Relaxed point defects in SrRh6Sb4 (P-6m2)

Each is one defect in a periodic cell, named by the atoms that it adds and removes. Nearby atoms may have rearranged, and its site needn't be the most stable one. Unless it was free, the lattice is the bulk crystal's, which may come from another functional.

One Rh vacancy (Rh35Sb24Sr6), relaxed in r2SCAN:
65
Lattice="7.6048 0 -8.0958 -3.8024 6.586 -8.0958 3.8024 6.586 8.0958" pbc="T T T"
Sr 3.794 6.574 -12.14
Sb 3.809 4.058 -10.117
Rh 1.484 5.234 -10.119
Rh 6.122 5.257 -10.102
Sb 1.62 7.828 -10.097
Sb 5.98 7.859 -10.136
Rh 3.789 9.277 -10.149
Rh 5.296 3.031 -8.105
Rh 2.315 3.051 -8.076
Sb 0.005 4.392 -8.091
Sr 3.832 6.573 -8.093
Rh 0.001 7.049 -8.08
Rh 1.497 9.646 -8.091
Rh 6.116 9.644 -8.097
Sb 3.803 10.965 -8.11
Sr 7.599 13.154 -8.092
Sb 7.542 4.433 -8.035
Sb 5.43 1.257 -6.066
Rh 7.603 2.694 -6.072
Sb 3.863 4.072 -6.068
Rh -1.481 5.241 -6.065
Rh 1.493 5.234 -6.066
Sb -1.623 7.846 -6.07
Sb 1.626 7.843 -6.072
Sb 6.009 7.79 -6.075
Rh 3.819 9.262 -6.078
Sb 7.605 10.632 -6.074
Rh 5.282 11.82 -6.079
Sb 7.537 4.424 -4.109
Sr 3.828 6.567 -4.05
Rh -0.001 7.052 -4.053
Rh 1.501 9.647 -4.064
Rh 6.12 9.641 -4.068
Rh -1.522 9.661 -4.071
Sb 3.804 10.972 -4.053
Rh 3.793 0.462 -4.035
Rh 5.28 3.033 -4.021
Rh 2.311 3.053 -4.047
Sb 0.011 4.396 -4.034
Rh 7.628 7.07 -4.039
Rh 9.115 9.655 -4.042
Rh 9.065 5.241 -2.054
Sb 2.175 1.264 -2.005
Rh -0.006 2.701 -1.994
Sb 3.789 4.064 -2.008
Rh 6.113 5.242 -2.041
Rh 1.465 5.252 -1.995
Sb 5.995 7.844 -2.027
Sb 9.238 7.839 -2.024
Sb 1.636 7.856 -2.046
Rh 3.814 9.27 -2.024
Sb -0.008 10.656 -2.043
Rh 2.323 11.831 -2.024
Rh 2.28 3.074 0.023
Sr 3.808 6.599 -0.004
Rh 7.603 7.036 -0.006
Rh 0.013 7.083 -0.027
Rh 1.496 9.656 -0.013
Sb 3.801 4.069 2.022
Rh 1.469 5.24 2.024
Rh 6.128 5.248 2.017
Sb 1.627 7.841 2.018
Sb 6.002 7.856 2.026
Rh 3.812 9.274 2.031
Sr 3.815 6.6 4.044

One Sb vacancy (Rh36Sb23Sr6), relaxed in r2SCAN:
65
Lattice="7.6048 0 -8.0958 -3.8024 6.586 -8.0958 3.8024 6.586 8.0958" pbc="T T T"
Sr 3.869 6.614 -12.157
Sb 1.583 7.879 -10.184
Sb 3.789 4.11 -10.074
Rh 6.114 5.227 -10.057
Rh 1.466 5.272 -10.136
Rh 3.786 9.274 -10.139
Sb 5.943 7.82 -10.028
Rh -0.004 7.049 -8.178
Rh 5.302 3.051 -8.089
Sb 0.013 4.407 -8.096
Sr -3.725 6.611 -8.075
Rh 6.103 9.655 -8.059
Rh 7.606 7.036 -8.038
Sr 3.472 6.778 -7.933
Sb 5.458 1.263 -6.095
Rh 7.706 2.64 -6.069
Sb 3.794 4.084 -6.092
Rh -1.442 5.233 -6.066
Rh 1.447 5.188 -6.063
Rh 6.12 5.248 -6.072
Sb -1.401 7.831 -6.065
Sb 5.966 7.844 -6.052
Rh 3.836 9.325 -6.08
Sb 7.622 10.658 -6.051
Rh 5.31 11.847 -6.077
Sr 3.471 6.776 -4.211
Rh 3.805 0.453 -4.089
Rh 2.295 3.059 -4.085
Rh 5.315 3.067 -4.105
Sb 7.636 4.386 -4.079
Rh 7.614 7.055 -4.055
Sb -0.009 4.402 -4.027
Rh -1.483 9.618 -4.004
Rh 9.106 9.647 -4.019
Rh 1.498 9.651 -3.965
Rh 6.116 9.666 -4.033
Sb 3.795 10.957 -4.048
Rh -0.031 7.034 -3.932
Sb 2.189 1.269 -2.063
Sb 3.804 4.115 -2.115
Rh 6.135 5.263 -2.087
Sb 5.94 7.836 -2.069
Rh 0.001 2.681 -2.021
Rh 9.086 5.244 -2.026
Rh 1.466 5.257 -2.005
Sb 9.234 7.841 -2.024
Sb 1.573 7.862 -1.959
Rh 3.772 9.266 -2.008
Sb -0.005 10.642 -1.985
Rh 2.324 11.83 -2.024
Rh 5.3 3.096 -0.116
Rh 2.336 3.062 -0.044
Sb 0.019 4.366 0.031
Sb 7.59 4.392 -0.021
Sr 3.811 6.514 0.013
Rh 7.606 7.048 -0.029
Rh 1.511 9.65 0.041
Rh 6.095 9.629 -0.014
Sb 3.925 3.884 2.018
Rh 1.567 5.178 2.022
Rh 6.154 5.218 2.018
Sb 1.635 7.814 2.047
Sb 5.988 7.828 2.003
Rh 3.802 9.236 2.03
Sr 3.819 6.507 4.027
